Relaxed surfaces of In17N12 (P-4m2)

Miller indices refer to the conventional cell with roughly a = 3.5 Å, c = 41.2 Å. A slab's termination, or an adsorbate's site, needn't be the most stable one. Unless it was free, the lattice is the bulk crystal's, which may come from another functional.

A (001) slab (17 In and 12 N atoms), relaxed in r2SCAN+rVV10:
29
Lattice="3.5068 0 0 0 3.5068 0 0 0 53.3804" pbc="T T F"
In 0 1.753 7.068
In 1.753 0 9.202
In 0 0 11.605
N 0 1.753 12.888
In 1.753 1.753 14.151
N 1.753 0 15.399
In 0 0 16.659
N 0 1.753 17.908
In 1.753 1.753 19.167
N 1.753 0 20.417
In 0 0 21.675
N 0 1.753 22.927
In 1.753 1.753 24.182
N 1.753 0 25.436
In 0 0 26.69
N 0 1.753 27.945
In 1.753 1.753 29.198
N 1.753 0 30.454
In 0 0 31.706
N 0 1.753 32.963
In 1.753 1.753 34.213
N 1.753 0 35.472
In 0 0 36.721
N 0 1.753 37.981
In 1.753 1.753 39.229
N 1.753 0 40.492
In 0 0 41.775
In 0 1.753 44.178
In 1.753 0 46.312

A (111) slab (85 In and 60 N atoms), relaxed in r2SCAN+rVV10 with the first 52 atoms held:
145
Lattice="4.9594 0 0 2.4797 41.3423 0 0 0 26.6079" pbc="T T F"
N 1.24 16.465 11.108
N 3.72 18.972 11.259
N 6.199 21.478 11.41
N 3.72 23.985 11.56
In 2.48 5.087 11.667
N 6.199 26.491 11.711
In 4.959 7.625 11.819
N 3.72 28.999 11.862
In 2.48 10.13 11.97
N 6.199 31.506 12.012
In 4.959 12.635 12.12
N 3.72 34.013 12.163
In 2.48 15.14 12.271
In 4.959 17.645 12.421
In 6.199 37.671 12.383
In 3.72 39.71 12.505
In 3.72 0.591 12.639
In 2.48 20.151 12.572
In 4.959 22.656 12.723
In 1.24 2.63 12.761
In 2.48 25.161 12.873
N 3.72 6.288 12.981
In 4.959 27.666 13.024
N 1.24 8.795 13.132
In 2.48 30.171 13.174
N 3.72 11.303 13.282
In 4.959 32.676 13.325
N 1.24 13.81 13.433
In 2.48 35.214 13.477
N 3.72 16.317 13.584
N 1.24 18.823 13.734
N 3.72 21.329 13.885
N 6.199 23.836 14.036
In 4.959 4.939 14.142
N 3.72 26.343 14.186
In 2.48 7.477 14.295
N 6.199 28.85 14.337
In 4.959 9.981 14.445
N 3.72 31.357 14.487
In 2.48 12.486 14.596
N 6.199 33.864 14.638
In 4.959 14.991 14.746
In 2.48 17.497 14.897
In 3.72 37.522 14.858
In 4.959 20.002 15.047
In 6.199 39.561 14.98
In 1.24 0.442 15.114
In 3.72 2.481 15.237
In 2.48 22.507 15.198
In 4.959 25.012 15.348
N 1.24 6.139 15.456
In 2.48 27.517 15.499
In 4.912 36.752 7.096
In 4.507 13.248 7.334
In 2.515 15.379 7.314
N 3.887 34.895 7.448
In 5.417 17.491 7.532
In 1.961 20.947 7.621
In 4.685 23.203 7.75
In 4.282 0.433 7.846
In 4.115 39.679 7.82
In 2.542 25.406 7.874
In 5.341 27.616 8.021
In 2.944 30.003 8.069
N 0.616 8.278 8.303
N 3.706 11.575 8.281
In 1.928 4.048 8.472
N 1.203 14.074 8.493
In 4.648 33.296 8.514
In 2.236 35.662 8.515
N 3.755 16.635 8.644
N 1.226 19.145 8.708
In 4.914 6.248 8.897
N 3.648 21.616 8.889
N 6.179 24.124 9.083
N 3.76 26.657 9.221
In 4.902 10.177 9.272
N 6.271 29.155 9.325
In 2.331 8.017 9.449
N 3.731 31.645 9.446
In 2.421 12.656 9.609
N 3.618 4.671 9.725
N 6.206 34.147 9.731
In 4.938 15.249 9.86
In 2.5 17.84 9.922
In 1.879 0.951 9.956
In 4.908 20.309 10.052
In 3.646 37.75 10.121
In 6.272 39.703 10.135
In 4.449 2.717 10.151
In 2.46 22.819 10.259
In 4.964 25.309 10.405
In 2.51 27.8 10.548
N 1.298 6.472 10.6
In 5.015 30.292 10.647
N 3.716 8.968 10.679
N 1.168 11.34 10.765
In 2.481 32.771 10.84
N 3.662 13.911 10.963
In 5.017 35.355 11.116
N 3.669 8.686 15.613
In 4.94 29.984 15.644
N 1.229 11.19 15.785
In 2.484 32.495 15.805
N 3.704 13.686 15.981
N 1.277 16.127 16.094
In 4.966 34.996 16.078
N 3.724 18.664 16.212
N 6.154 21.213 16.396
In 2.44 4.736 16.639
N 3.698 23.703 16.594
N 6.204 26.145 16.641
In 4.912 7.328 16.712
N 3.727 28.69 16.837
N 6.27 31.078 16.916
In 2.39 9.837 17.001
In 4.713 12.129 17.01
N 3.747 33.639 17.136
In 2.962 15.337 17.272
In 5.185 17.55 17.419
In 5.921 37.522 17.404
In 3.37 39.444 17.419
In 3.497 0.373 17.586
In 2.348 19.74 17.556
In 4.47 21.937 17.603
In 1.009 2.268 17.773
In 2.859 25.364 17.821
N 3.713 5.943 17.892
In 5.031 27.411 18.009
N 1.174 8.456 18.101
In 4.943 32.105 18.189
N 3.685 10.931 18.335
In 2.497 29.788 18.343
In 2.382 33.445 18.937
In 0.35 4.951 19
N 1.214 13.288 19.19
N 6.62 28.035 19.161
In 2.426 7.095 19.297
In 4.487 9.239 19.312
N 3.311 31.524 19.288
N 6.187 23.865 19.766
N 1.341 13.206 20.274
N 6.042 23.876 20.852
N 5.647 20.537 20.973
N 5.205 19.756 21.598

A (102) slab (51 In and 36 N atoms), relaxed in r2SCAN+rVV10 with the first 31 atoms held:
87
Lattice="3.5068 0 0 0 41.8596 0 0 0 24.6238" pbc="T T F"
In 0 35.219 10.539
In 0 14.806 10.627
N 1.753 16.041 10.837
In 1.753 37.573 10.939
In 1.753 27.471 11.001
In 1.753 7.09 11.094
N 0 28.714 11.212
N 0 8.319 11.303
In 0 19.755 11.468
N 1.753 20.992 11.679
In 1.753 41.782 11.655
In 1.753 32.419 11.842
In 1.753 12.038 11.935
N 0 13.272 12.145
N 0 33.666 12.054
In 0 24.703 12.309
In 0 4.29 12.397
N 1.753 25.944 12.52
N 1.753 5.549 12.611
In 1.753 16.987 12.776
N 0 18.223 12.986
In 0 39.293 13.01
In 0 9.27 13.243
In 0 29.651 13.15
N 1.753 30.896 13.362
N 1.753 10.502 13.453
In 1.753 21.935 13.617
In 0 1.643 13.726
N 0 23.174 13.828
In 0 34.632 13.997
In 0 14.219 14.084
In 0 15.657 7.328
N 1.753 16.704 7.316
In 1.753 28.318 7.689
N 0 29.386 7.684
In 1.753 7.91 7.848
N 0 9.001 7.769
In 1.753 36.22 7.806
N 1.753 21.632 8.144
In 0 20.537 8.191
In 1.753 0.235 8.46
N 0 13.839 8.51
In 1.753 33.065 8.451
N 0 34.338 8.489
In 1.753 12.671 8.606
In 0 4.849 8.914
N 1.753 26.522 8.897
In 0 25.333 8.97
N 1.753 6.141 9.061
In 1.753 17.611 9.3
N 0 18.819 9.477
In 0 30.257 9.666
In 0 39.8 9.722
In 0 9.84 9.769
N 1.753 11.082 9.944
N 1.753 31.486 9.871
In 1.753 22.493 10.131
In 0 2.243 10.218
N 0 23.75 10.315
In 1.753 36.976 14.12
N 1.753 15.448 14.251
In 1.753 6.484 14.626
In 1.753 26.843 14.57
N 0 7.693 14.744
N 0 28.16 14.705
In 0 19.15 14.994
In 1.753 41.054 15.045
N 1.753 20.36 15.123
In 1.753 31.925 15.22
In 1.753 11.576 15.516
N 0 12.699 15.5
N 0 33.104 15.543
In 0 24.205 15.914
In 0 3.837 16.048
N 1.753 25.346 15.971
N 1.753 4.925 16.057
In 1.753 16.589 16.075
In 0 38.566 16.206
In 0 29.386 16.448
In 0 8.953 16.516
N 0 17.587 16.477
In 0 0.998 16.804
N 1.753 9.904 16.901
In 1.753 21.589 16.909
N 1.753 30.485 16.873
N 0 22.544 17.299
In 0 32.819 17.812

A (102) slab (51 In and 36 N atoms), relaxed in r2SCAN+rVV10 with the first 34 atoms held:
87
Lattice="3.5068 0 0 0 41.8596 0 0 0 24.6499" pbc="T T F"
N 1.753 15.454 10.463
In 1.753 26.884 10.627
In 1.753 36.985 10.565
In 1.753 6.503 10.721
N 0 28.126 10.838
N 0 7.732 10.929
In 0 19.167 11.094
N 1.753 20.405 11.305
In 1.753 41.195 11.281
In 1.753 31.831 11.468
In 1.753 11.451 11.561
N 0 33.079 11.68
N 0 12.684 11.771
In 0 24.116 11.935
In 0 3.702 12.023
N 1.753 25.356 12.146
N 1.753 4.962 12.237
In 1.753 16.399 12.402
N 0 17.636 12.613
In 0 38.705 12.636
In 0 29.064 12.776
In 0 8.683 12.87
N 1.753 30.309 12.988
N 1.753 9.914 13.079
In 1.753 21.348 13.243
In 0 1.055 13.352
N 0 22.587 13.454
In 0 34.044 13.623
In 0 13.631 13.711
N 1.753 14.866 13.92
In 1.753 36.398 14.023
In 1.753 26.296 14.084
In 1.753 5.915 14.178
N 0 27.538 14.296
In 1.753 27.74 7.322
N 0 28.788 7.316
N 0 8.401 7.409
In 1.753 7.332 7.486
In 0 20.006 7.783
N 1.753 21.073 7.772
In 1.753 41.554 8.109
In 1.753 32.623 8.237
N 0 33.694 8.234
In 1.753 12.237 8.299
N 0 13.339 8.255
N 1.753 25.928 8.517
In 0 4.275 8.552
In 0 24.755 8.589
N 1.753 5.556 8.7
N 0 18.194 8.964
In 1.753 17.023 9.099
In 0 29.687 9.296
In 0 9.301 9.382
In 0 39.216 9.399
N 1.753 30.885 9.502
N 1.753 10.516 9.579
In 0 1.688 9.818
In 1.753 21.929 9.776
N 0 23.166 9.934
In 0 14.197 10.241
In 0 34.654 10.157
N 0 7.125 14.366
In 0 18.546 14.646
In 1.753 40.592 14.554
N 1.753 19.786 14.724
In 1.753 31.244 14.959
In 1.753 10.856 15.076
N 0 32.495 15.125
N 0 12.053 15.218
In 0 23.648 15.53
N 1.753 24.781 15.501
In 0 3.293 15.668
N 1.753 4.392 15.652
In 0 38.365 15.926
In 1.753 15.872 16.002
N 0 16.992 16.007
In 0 28.707 16.086
In 0 8.301 16.174
In 0 0.436 16.445
In 1.753 21.017 16.505
N 1.753 29.734 16.486
N 1.753 9.288 16.569
N 0 21.98 16.901
In 0 13.268 17.017
In 0 33.365 17.127
In 1.753 36.076 17.151
N 1.753 14.217 17.403

A (101) slab (51 In and 36 N atoms), relaxed in r2SCAN+rVV10 with the first 31 atoms held:
87
Lattice="3.5068 0 0 0 41.4166 0 0 0 24.622" pbc="T T F"
N 0 19.16 10.464
In 1.753 0.813 10.664
In 1.753 22.912 10.782
N 0 24.164 10.889
In 0 5.227 11.039
N 1.753 6.499 11.147
In 1.753 27.913 11.207
N 0 29.169 11.314
In 0 10.26 11.467
N 1.753 11.505 11.573
In 1.753 32.914 11.632
N 0 34.175 11.739
In 0 15.261 11.892
N 1.753 16.51 11.998
In 0 39.861 12.223
In 0 20.263 12.317
N 1.753 21.514 12.423
In 0 2.7 12.584
In 0 25.264 12.742
N 1.753 26.518 12.849
In 1.753 7.612 13.002
N 0 8.854 13.107
In 0 30.265 13.167
N 1.753 31.524 13.274
In 1.753 12.612 13.427
N 0 13.859 13.533
In 0 35.299 13.595
In 1.753 37.678 13.797
In 1.753 17.614 13.852
N 0 18.863 13.958
In 1.753 0.516 14.158
N 0 24.517 7.333
In 1.753 23.476 7.428
In 1.753 0.846 7.503
In 0 5.627 7.649
N 1.753 6.743 7.632
N 0 29.488 7.757
In 1.753 28.42 7.887
N 1.753 11.807 8.028
In 0 10.738 8.17
N 0 34.465 8.232
In 1.753 33.391 8.334
N 1.753 16.865 8.442
In 0 15.768 8.581
N 1.753 21.764 8.758
In 0 3.028 9.012
In 0 20.609 8.972
In 0 39.99 9.002
In 0 25.596 9.225
N 1.753 26.81 9.316
In 1.753 7.897 9.433
N 0 9.123 9.593
In 0 30.566 9.631
N 1.753 31.794 9.762
In 1.753 12.917 9.883
N 0 14.156 9.994
In 0 35.578 10.059
In 1.753 17.888 10.345
In 1.753 37.892 10.504
In 1.753 22.575 14.37
N 0 23.847 14.363
In 0 4.936 14.655
N 1.753 6.2 14.693
In 1.753 27.607 14.767
N 0 28.859 14.832
In 0 9.986 14.993
N 1.753 11.196 15.084
In 1.753 32.631 15.148
N 0 33.883 15.221
In 0 14.97 15.439
N 1.753 16.173 15.488
In 0 39.714 15.478
In 0 2.316 15.907
In 0 20.054 15.947
N 1.753 21.185 15.893
In 0 25.159 16.06
In 1.753 7.599 16.344
N 1.753 26.203 16.39
In 0 30.211 16.501
N 0 8.606 16.671
In 1.753 12.536 16.779
N 1.753 31.259 16.809
In 1.753 37.649 17.029
N 0 13.552 17.078
In 0 34.926 17.134
In 1.753 17.54 17.173
N 0 18.519 17.481

A (103) slab (68 In and 48 N atoms), relaxed in r2SCAN+rVV10 with the first 43 atoms held:
116
Lattice="3.5068 0 0 0 42.5877 0 0 0 27.6714" pbc="T T F"
N 1.753 31.812 11.386
In 0 4.505 11.662
In 0 40.209 11.717
In 1.753 12.266 11.831
N 1.753 5.743 11.978
In 0 19.994 11.992
N 0 13.478 12.14
In 1.753 27.723 12.153
N 1.753 21.211 12.302
In 0 35.483 12.322
N 0 28.945 12.464
In 0 1.759 12.772
In 0 9.401 12.91
In 1.753 37.797 12.911
In 1.753 17.129 13.071
N 1.753 10.611 13.219
In 0 24.858 13.232
N 0 18.345 13.381
In 1.753 32.587 13.393
N 1.753 26.078 13.543
N 0 33.813 13.705
In 1.753 6.536 13.99
In 1.753 41.934 13.966
In 0 14.264 14.15
N 0 7.744 14.297
In 1.753 21.993 14.311
N 1.753 15.478 14.46
In 0 29.722 14.472
N 0 23.211 14.622
N 1.753 30.945 14.784
In 0 3.639 15.06
In 0 39.343 15.115
In 1.753 11.399 15.229
N 1.753 4.877 15.376
In 0 19.128 15.39
N 0 12.612 15.538
In 1.753 26.857 15.551
N 1.753 20.345 15.7
In 0 34.617 15.72
N 0 28.078 15.862
In 0 0.893 16.17
In 0 8.534 16.308
In 1.753 36.93 16.31
In 1.753 0.844 7.394
In 1.753 8.494 7.41
N 0 9.589 7.415
In 0 16.235 7.518
N 1.753 17.312 7.564
In 1.753 23.974 7.675
N 0 25.051 7.725
In 0 31.715 7.866
N 1.753 32.769 7.948
In 0 5.358 8.311
N 1.753 6.638 8.487
In 1.753 13.178 8.546
N 0 14.358 8.603
In 0 41.016 8.609
In 0 20.921 8.698
N 1.753 22.1 8.768
In 0 36.221 8.775
In 1.753 28.654 8.866
N 0 29.83 8.951
In 0 2.653 9.295
In 0 10.271 9.47
In 1.753 18.016 9.615
In 1.753 38.556 9.593
N 1.753 11.488 9.781
In 0 25.747 9.778
N 0 19.224 9.932
In 1.753 33.488 9.995
N 1.753 26.955 10.098
N 0 34.666 10.319
In 1.753 7.396 10.593
In 1.753 0.278 10.688
In 0 15.141 10.789
N 0 8.62 10.867
N 1.753 16.359 11.004
In 1.753 22.874 10.951
In 0 30.607 11.116
N 0 24.092 11.168
In 1.753 16.288 16.491
N 1.753 9.725 16.595
In 0 24.028 16.654
N 0 17.483 16.769
In 1.753 31.711 16.791
N 1.753 25.229 16.942
N 0 32.967 17.093
In 1.753 40.998 17.212
In 1.753 5.632 17.454
In 0 13.355 17.604
N 0 6.82 17.671
N 1.753 14.581 17.824
In 1.753 21.091 17.761
In 0 28.783 17.932
N 0 22.32 17.983
N 1.753 30.053 18.156
In 0 38.609 18.552
In 0 2.855 18.689
N 1.753 3.935 18.725
In 1.753 10.563 18.746
N 0 11.681 18.839
In 0 18.294 18.924
N 1.753 19.422 19.004
In 1.753 26.044 19.109
N 0 27.18 19.237
In 0 33.766 19.155
In 0 42.536 19.197
In 1.753 36.197 19.359
In 0 7.893 19.559
In 1.753 15.607 19.716
In 0 23.347 19.874
N 1.753 8.806 20.023
In 1.753 31.101 20.009
N 0 16.538 20.185
N 1.753 24.275 20.351
N 0 32.102 20.47

A (100) slab (51 In and 36 N atoms), relaxed in r2SCAN+rVV10 with the first 29 atoms held:
87
Lattice="3.5068 0 0 0 41.2679 0 0 0 23.107" pbc="T T F"
In 1.753 1.114 10.677
In 0 5.544 10.677
N 1.753 6.821 10.677
In 0 10.595 10.677
N 1.753 11.845 10.677
In 0 15.614 10.677
N 1.753 16.867 10.677
In 0 20.634 10.677
N 1.753 21.889 10.677
In 0 25.653 10.677
N 1.753 26.912 10.677
In 0 30.672 10.677
N 1.753 31.935 10.677
In 0 35.724 10.677
In 1.753 38.112 10.677
In 0 3.156 12.43
In 1.753 8.086 12.43
N 0 9.333 12.43
In 1.753 13.105 12.43
N 0 14.356 12.43
In 1.753 18.124 12.43
N 0 19.378 12.43
In 1.753 23.144 12.43
N 0 24.4 12.43
In 1.753 28.163 12.43
N 0 29.423 12.43
In 1.753 33.182 12.43
N 0 34.447 12.43
In 0 40.154 12.43
In 0 35.505 7
N 1.753 11.844 7.122
N 1.753 16.877 7.115
N 1.753 21.899 7.114
N 1.753 26.924 7.115
N 1.753 31.985 7.132
N 1.753 6.769 7.155
In 0 5.662 7.267
In 0 10.794 7.349
In 0 15.824 7.34
In 0 20.843 7.34
In 0 25.865 7.342
In 0 30.914 7.348
In 1.753 0.977 7.398
In 1.753 38.257 7.529
In 0 3.191 8.865
In 1.753 8.072 8.856
N 0 9.306 8.907
In 1.753 13.109 8.874
N 0 14.341 8.9
In 1.753 18.128 8.876
N 0 19.364 8.9
In 1.753 23.147 8.876
N 0 24.386 8.9
In 1.753 28.172 8.873
N 0 29.42 8.892
In 1.753 33.202 8.916
N 0 34.455 8.932
In 0 40.23 9.201
In 1.753 38.048 13.943
In 1.753 1.055 14.043
N 1.753 6.812 14.236
In 0 10.618 14.214
N 1.753 11.839 14.209
In 0 15.62 14.229
N 1.753 16.853 14.207
In 0 20.638 14.231
N 1.753 21.875 14.207
In 0 25.656 14.231
N 1.753 26.897 14.207
In 0 30.665 14.232
N 1.753 31.906 14.195
In 0 35.698 14.231
In 0 5.545 14.304
In 0 40.093 15.631
In 0 2.975 15.723
In 1.753 8.348 15.758
In 1.753 13.32 15.774
In 1.753 18.334 15.767
In 1.753 23.353 15.767
In 1.753 28.368 15.771
In 1.753 33.374 15.752
N 0 9.384 15.998
N 0 14.37 15.994
N 0 19.389 15.993
N 0 24.411 15.994
N 0 29.429 15.998
N 0 34.434 15.954

A (104) slab (68 In and 48 N atoms), relaxed in r2SCAN+rVV10 with the first 41 atoms held:
116
Lattice="3.5068 0 0 0 43.5867 0 0 0 27.5417" pbc="T T F"
In 1.753 9.586 11.432
In 0 42.625 11.551
N 0 21.409 11.747
N 0 32.05 11.66
N 0 10.771 11.835
In 0 27.912 12.105
In 0 17.279 12.195
In 0 6.646 12.285
N 1.753 29.108 12.512
N 1.753 18.468 12.599
In 1.753 40.127 12.554
N 1.753 7.829 12.687
In 1.753 14.339 13.047
In 1.753 24.972 12.958
In 1.753 3.706 13.137
N 0 26.165 13.364
N 0 4.886 13.538
N 0 15.526 13.451
In 0 37.454 13.497
In 0 32.695 13.731
In 0 22.032 13.81
In 0 11.398 13.9
In 0 0.734 13.979
N 1.753 23.223 14.215
N 1.753 12.584 14.303
N 1.753 1.944 14.39
In 1.753 34.955 14.5
In 1.753 29.724 14.573
In 1.753 19.091 14.663
In 1.753 8.458 14.752
In 0 41.497 14.871
N 0 30.922 14.98
N 0 20.281 15.067
N 0 9.643 15.155
In 0 26.784 15.426
In 0 16.151 15.515
In 0 5.517 15.605
N 1.753 27.979 15.832
N 1.753 17.339 15.919
In 1.753 38.998 15.874
N 1.753 6.7 16.007
In 0 24.494 7.4
In 0 13.838 7.487
N 1.753 25.582 7.502
In 0 2.836 7.604
N 1.753 14.922 7.587
N 1.753 3.967 7.74
In 1.753 32.086 7.798
In 1.753 21.377 7.881
In 1.753 10.72 7.983
In 1.753 35.223 7.985
N 0 22.552 8.344
In 0 43.544 8.269
N 0 11.891 8.427
N 0 33.389 8.355
In 0 29.141 8.94
In 0 18.478 9.044
In 0 7.778 9.125
N 1.753 30.302 9.123
N 1.753 19.635 9.205
N 1.753 8.949 9.262
In 1.753 41.203 9.287
In 1.753 26.126 9.589
In 1.753 4.755 9.723
In 1.753 15.471 9.678
N 0 27.324 9.993
N 0 16.663 10.078
N 0 5.964 10.162
In 0 38.644 10.206
In 0 23.16 10.485
In 0 33.858 10.483
In 0 12.519 10.579
In 0 1.835 10.717
N 1.753 13.721 10.944
N 1.753 24.371 10.862
N 1.753 3.06 11.084
In 1.753 36.177 11.235
In 1.753 30.875 11.285
In 1.753 20.237 11.395
In 1.753 23.891 16.304
In 1.753 13.222 16.382
In 1.753 2.613 16.467
In 0 36.346 16.63
N 0 14.385 16.747
N 0 25.094 16.737
N 0 3.733 16.849
In 0 31.471 17.138
In 0 20.882 17.186
In 0 10.225 17.268
In 0 43.187 17.382
N 1.753 22.102 17.512
N 1.753 11.425 17.586
In 1.753 33.855 17.617
N 1.753 0.762 17.702
In 1.753 28.626 17.845
In 1.753 17.974 18.088
In 0 40.399 18.096
In 1.753 7.331 18.188
N 0 19.115 18.269
N 0 8.462 18.36
N 0 29.745 18.357
In 0 15.003 18.94
In 0 25.768 18.905
In 1.753 37.947 18.919
In 0 4.419 19.043
N 1.753 16.112 19.04
N 1.753 5.486 19.174
N 1.753 27.038 19.284
In 1.753 23.032 19.451
In 1.753 12.283 19.557
In 1.753 1.71 19.68
In 0 35.38 19.772
N 0 23.94 20.02
N 0 13.176 20.095
N 0 2.559 20.203
In 0 28.617 20.534

A (105) slab (68 In and 48 N atoms), relaxed in r2SCAN+rVV10 with the first 40 atoms held:
116
Lattice="3.5068 0 0 0 44.8383 0 0 0 27.1748" pbc="T T F"
N 1.753 3.535 11.517
N 0 17.15 11.586
In 0 13 11.728
N 1.753 30.764 11.655
In 0 44.315 11.697
In 1.753 26.606 11.794
N 1.753 14.153 12.218
N 0 27.766 12.286
In 1.753 10.004 12.36
In 0 23.611 12.426
In 1.753 41.749 12.512
N 0 11.156 12.85
N 1.753 24.769 12.918
In 0 7.009 12.993
In 1.753 20.615 13.058
In 0 34.251 13.137
In 0 39.014 13.255
N 1.753 8.159 13.481
N 0 21.772 13.55
In 1.753 4.014 13.625
In 0 17.62 13.691
In 1.753 31.225 13.756
N 0 5.161 14.113
In 1.753 36.448 14.07
In 0 0.988 14.245
N 1.753 18.775 14.182
In 1.753 14.624 14.323
N 0 32.39 14.251
In 0 28.23 14.389
N 1.753 2.164 14.744
N 0 15.778 14.813
N 1.753 29.392 14.882
In 0 42.944 14.925
In 0 11.628 14.955
In 1.753 25.235 15.021
N 1.753 12.782 15.445
N 0 26.395 15.514
In 1.753 8.633 15.588
In 0 22.239 15.653
In 1.753 40.378 15.74
In 1.753 34.082 7.135
In 1.753 6.791 7.427
In 0 20.573 7.434
N 0 7.87 7.588
N 1.753 21.622 7.642
In 1.753 37.189 7.598
N 0 35.347 7.819
In 0 3.518 8.088
In 1.753 17.395 8.081
N 1.753 4.795 8.219
N 0 18.559 8.231
In 0 31.075 8.161
In 0 14.367 8.25
In 1.753 28.009 8.311
In 0 0.583 8.431
N 1.753 32.227 8.367
N 1.753 15.498 8.957
N 0 29.149 9.003
In 1.753 11.411 9.299
In 0 25.053 9.34
In 1.753 42.977 9.348
N 0 12.554 9.508
N 1.753 26.194 9.579
In 0 8.367 9.692
In 1.753 22.023 9.773
In 0 35.627 9.97
In 0 40.357 10.11
N 1.753 9.522 10.191
N 0 23.168 10.259
In 1.753 5.367 10.41
In 0 19.004 10.518
In 1.753 32.612 10.566
N 0 6.534 10.848
N 1.753 20.173 10.894
In 0 2.338 11.021
N 0 33.747 11.017
In 1.753 37.835 10.953
In 1.753 15.974 11.114
In 0 29.588 11.167
N 0 9.765 15.998
N 1.753 23.387 16.066
In 0 5.648 16.234
In 1.753 19.263 16.303
In 0 37.72 16.277
In 0 32.799 16.441
N 1.753 6.766 16.686
N 0 20.394 16.75
In 1.753 2.603 16.902
In 1.753 29.909 16.929
In 0 16.211 16.965
In 1.753 35.152 17.076
N 0 3.738 17.305
N 1.753 17.384 17.372
N 0 30.98 17.522
In 1.753 13.255 17.659
In 0 26.906 17.705
N 0 14.372 17.923
In 0 44.539 17.875
N 1.753 0.766 17.952
In 0 41.681 18.006
In 0 10.2 18.223
N 1.753 28.198 18.22
In 1.753 23.883 18.286
N 1.753 11.312 18.41
N 0 25.007 18.514
In 1.753 39.179 18.675
In 1.753 7.218 18.928
In 0 20.871 18.981
N 0 8.304 19.093
N 1.753 21.974 19.135
In 0 4.47 19.345
In 0 36.546 19.318
In 1.753 18.111 19.397
In 0 29.558 19.558
N 1.753 5.304 19.948
N 0 18.966 19.998

A (104) slab (68 In and 48 N atoms), relaxed in r2SCAN+rVV10 with the first 44 atoms held:
116
Lattice="3.5068 0 0 0 43.5867 0 0 0 27.3496" pbc="T T F"
In 0 22.032 11.343
In 0 32.695 11.264
In 0 11.398 11.432
In 0 0.734 11.511
N 1.753 23.223 11.748
N 1.753 12.584 11.835
N 1.753 1.944 11.922
In 1.753 34.955 12.032
In 1.753 29.724 12.105
In 1.753 19.091 12.195
In 1.753 8.458 12.285
In 0 41.497 12.403
N 0 30.922 12.513
N 0 20.281 12.6
N 0 9.643 12.687
In 0 16.151 13.048
In 0 26.784 12.958
In 0 5.517 13.137
N 1.753 27.979 13.364
In 1.753 38.998 13.406
N 1.753 6.7 13.539
N 1.753 17.339 13.452
In 1.753 23.843 13.81
In 1.753 13.21 13.9
In 1.753 2.577 13.99
N 0 25.037 14.216
N 0 14.398 14.304
In 0 36.325 14.349
N 0 3.758 14.391
In 0 31.567 14.584
In 0 20.903 14.663
In 0 10.27 14.752
In 0 43.192 14.832
N 1.753 22.094 15.068
N 1.753 0.815 15.243
N 1.753 11.456 15.156
In 1.753 28.595 15.426
In 1.753 33.827 15.352
In 1.753 17.962 15.515
In 1.753 7.329 15.605
In 0 40.368 15.723
N 0 29.793 15.833
N 0 19.152 15.92
N 0 8.514 16.008
In 1.753 26.306 7.397
In 1.753 15.673 7.481
N 0 27.39 7.503
In 1.753 4.985 7.589
N 0 16.758 7.585
N 0 6.071 7.678
In 0 33.826 7.811
In 0 23.191 7.878
In 0 12.557 7.967
In 0 38.472 8.183
In 0 1.792 8.335
N 1.753 24.358 8.336
N 1.753 13.726 8.419
N 1.753 3.054 8.524
In 1.753 30.869 8.915
In 1.753 20.263 9.008
In 0 42.625 9.009
In 1.753 9.629 9.095
N 0 32.016 9.112
In 1.753 35.987 9.058
N 0 21.424 9.162
N 0 10.791 9.253
In 0 27.91 9.602
In 0 17.28 9.684
In 0 6.643 9.765
N 1.753 29.084 10.021
In 1.753 40.352 9.997
N 1.753 18.471 10.08
N 1.753 7.832 10.166
In 1.753 24.963 10.49
In 1.753 14.33 10.578
In 1.753 3.693 10.684
N 0 15.53 10.945
N 0 26.16 10.867
N 0 4.894 11.035
In 0 37.556 11.314
In 0 25.691 16.295
In 0 15.031 16.383
In 0 4.404 16.47
In 1.753 37.84 16.503
N 1.753 16.195 16.747
N 1.753 26.873 16.686
N 1.753 5.553 16.838
In 1.753 22.687 17.179
In 1.753 12.033 17.269
In 1.753 1.423 17.361
N 0 23.894 17.498
N 0 13.233 17.587
N 0 2.584 17.68
In 0 35.15 17.709
In 0 30.276 17.958
In 0 19.778 18.089
In 0 9.132 18.186
In 1.753 32.685 18.244
N 1.753 20.918 18.266
N 1.753 10.267 18.36
In 0 42.177 18.482
N 1.753 43.245 18.528
In 0 39.314 18.707
In 1.753 16.809 18.94
In 1.753 27.496 18.894
In 1.753 6.178 19.038
N 0 17.917 19.04
N 0 7.275 19.144
N 0 28.629 19.135
In 0 24.772 19.46
In 0 14.088 19.56
In 0 3.467 19.66
In 1.753 36.912 19.677
N 1.753 25.663 20.019
N 1.753 14.982 20.095
N 1.753 4.344 20.197
